Relaxed surfaces of CsBSi3P4 (Pbcm)

Miller indices refer to the conventional cell with roughly a = 6.0 Å, b = 20.0 Å, c = 6.9 Å. A slab's termination, or an adsorbate's site, needn't be the most stable one. Unless it was free, the lattice is the bulk crystal's, which may come from another functional.

A (010) slab (4 B, 4 Cs, 16 P and 12 Si atoms), relaxed in r2SCAN+rVV10:
36
Lattice="5.982 0 0 0 6.9039 0 0 0 36.1772" pbc="T T F"
Cs 5.275 1.726 8.424
P 2.824 1.726 10.965
P 2.656 5.178 10.975
P 5.951 3.588 11.128
P 5.951 6.768 11.128
Si 3.838 3.51 11.896
B 0.887 5.178 11.94
Si 3.838 6.846 11.896
Si 0.852 1.726 12.144
Si 0.865 5.178 13.998
Si 3.846 0.031 14.228
B 0.871 1.726 14.201
Si 3.846 3.421 14.228
P 5.947 0.121 15.024
P 5.947 3.331 15.024
P 2.676 1.726 15.096
P 2.818 5.178 15.186
Cs 4.947 5.178 17.998
Cs 1.035 1.726 18.179
P 3.164 1.726 20.991
P 3.306 5.178 21.081
P 0.035 3.573 21.153
P 0.035 6.783 21.153
Si 2.136 3.483 21.949
Si 2.136 6.873 21.949
B 5.111 5.178 21.977
Si 5.117 1.726 22.179
Si 5.13 5.178 24.033
B 5.095 1.726 24.237
Si 2.144 0.058 24.281
Si 2.144 3.394 24.281
P 0.031 0.136 25.049
P 0.031 3.316 25.049
P 3.326 1.726 25.202
P 3.158 5.178 25.212
Cs 0.707 5.178 27.753

A (010) slab (8 B, 8 Cs, 32 P and 24 Si atoms), relaxed in r2SCAN+rVV10 with the first 38 atoms held:
72
Lattice="5.982 0 0 0 6.9039 0 0 0 56.189" pbc="T T F"
Cs 4.926 5.178 17.981
Cs 1.056 1.726 18.196
P 3.158 1.726 20.968
P 3.298 5.178 21.04
P 0.012 3.576 21.111
P 0.012 6.779 21.111
Si 2.116 3.488 21.925
Si 2.116 6.868 21.925
B 5.097 5.178 21.958
Si 5.115 1.726 22.17
Si 5.115 5.178 24.014
B 5.097 1.726 24.225
Si 2.116 0.036 24.259
Si 2.116 3.416 24.259
P 0.012 0.124 25.072
P 3.298 1.726 25.143
P 0.012 3.327 25.072
P 3.158 5.178 25.215
Cs 1.056 5.178 27.987
Cs 4.926 1.726 28.202
P 2.824 1.726 30.974
P 2.684 5.178 31.046
P 5.97 3.576 31.117
P 5.97 6.779 31.117
Si 3.866 3.488 31.93
Si 3.866 6.868 31.93
B 0.885 5.178 31.964
Si 0.867 1.726 32.175
Si 0.867 5.178 34.019
B 0.885 1.726 34.231
Si 3.866 0.036 34.264
Si 3.866 3.416 34.264
P 5.97 0.124 35.078
P 2.684 1.726 35.149
P 5.97 3.327 35.078
P 2.824 5.178 35.221
Cs 4.926 5.178 37.993
Cs 1.056 1.726 38.208
Cs 5.27 1.726 8.424
P 2.822 1.726 10.964
P 2.653 5.178 10.974
P 5.948 3.588 11.126
P 5.948 6.768 11.126
Si 3.836 3.51 11.895
B 0.884 5.178 11.938
Si 3.836 6.845 11.895
Si 0.85 1.726 12.143
Si 0.858 5.178 13.996
Si 3.844 0.032 14.227
B 0.869 1.726 14.2
Si 3.844 3.42 14.227
P 5.945 0.122 15.025
P 5.945 3.33 15.025
P 2.674 1.726 15.096
P 2.812 5.178 15.18
P 3.17 1.726 41.009
P 3.308 5.178 41.093
P 0.037 3.574 41.164
P 0.037 6.782 41.164
Si 2.138 3.484 41.962
B 5.113 5.178 41.989
Si 2.138 6.872 41.962
Si 5.124 1.726 42.193
Si 5.132 5.178 44.046
Si 2.146 0.058 44.294
B 5.098 1.726 44.251
Si 2.146 3.394 44.294
P 0.034 0.136 45.063
P 0.034 3.316 45.063
P 3.329 1.726 45.215
P 3.16 5.178 45.225
Cs 0.712 5.178 47.765
